Relaxed point defects in Zr2TaC3 (I4/mmm)

Each is one defect in a periodic cell, named by the atoms that it adds and removes. Nearby atoms may have rearranged, and its site needn't be the most stable one. Unless it was free, the lattice is the bulk crystal's, which may come from another functional.

One interstitial Ni atom (C36NiTa12Zr24), relaxed in r2SCAN with the lattice free:
73
Lattice="6.5901 -6.596 0 8.2437 1.655 -6.9275 8.2437 1.6551 6.9274" pbc="T T T"
C 8.256 1.639 -4.769
C 11.573 -1.654 -4.689
Zr 13.189 -3.294 -4.634
Zr 10.041 0.003 -4.548
Zr 8.266 -4.891 -2.341
Zr 11.529 -4.932 -2.267
C 6.597 -3.252 -2.269
C 9.899 -3.281 -2.25
C 13.185 -3.31 -2.25
C 16.487 -3.339 -2.269
Zr 11.555 -1.659 -2.267
Zr 14.818 -1.699 -2.341
Zr 8.246 -1.629 -2.306
Zr 8.248 1.634 -2.306
Zr 11.566 1.652 -2.3
C 19.796 -3.296 -2.23
C 16.489 -0.053 -2.228
C 3.293 0 -2.235
C 6.588 0.009 -2.23
C 9.906 -0.004 -2.23
C 13.201 0.006 -2.235
Zr 14.853 1.657 -2.217
Ta 6.621 -6.155 -0.125
Ta 16.463 -0.436 -0.125
C 4.935 -4.883 -0.021
C 8.279 -4.858 -0.025
C 11.546 -4.941 0.005
Ta 16.489 -3.425 -0.011
Ta 3.364 -3.292 0.003
Ta 9.882 -3.312 0
Ta 13.202 -3.279 0
Ta 19.72 -3.299 0.003
Ta 6.594 -3.165 -0.011
C 14.805 -1.733 -0.025
C 18.149 -1.708 -0.021
C 1.828 -1.591 0.04
C 4.952 -1.627 0.007
C 8.252 -1.63 -0.007
C 11.537 -1.649 0.004
Ta 3.374 -0.055 0.006
Ta 6.612 0.025 -0.002
Ta 9.881 -0.02 -0.002
Ta 13.119 0.061 0.006
C 8.241 1.635 -0.007
C 11.541 1.632 0.007
C 14.666 1.596 0.04
Ni 16.49 1.658 0.756
C 6.605 -3.284 2.239
C 9.894 -3.305 2.233
C 13.189 -3.286 2.233
C 16.479 -3.306 2.239
C 19.755 -3.281 2.239
C 16.481 0.021 2.158
Zr 8.257 -4.945 2.288
Zr 11.562 -4.946 2.28
Zr 4.997 -1.639 2.329
Zr 8.25 -1.64 2.297
Zr 11.521 -1.644 2.28
Zr 14.827 -1.646 2.288
Zr 18.139 -1.641 2.293
C 3.343 0.003 2.259
C 6.613 0.008 2.264
C 9.88 -0.003 2.264
C 13.15 0.003 2.259
Zr 8.244 1.645 2.297
Zr 11.496 1.644 2.329
Zr 14.697 1.658 2.38
Zr 9.915 -3.34 4.584
Zr 13.169 -3.25 4.584
Zr 13.172 0.009 4.627
C 14.838 -4.882 4.7
C 11.531 -1.639 4.697
Zr 9.884 0.004 4.711
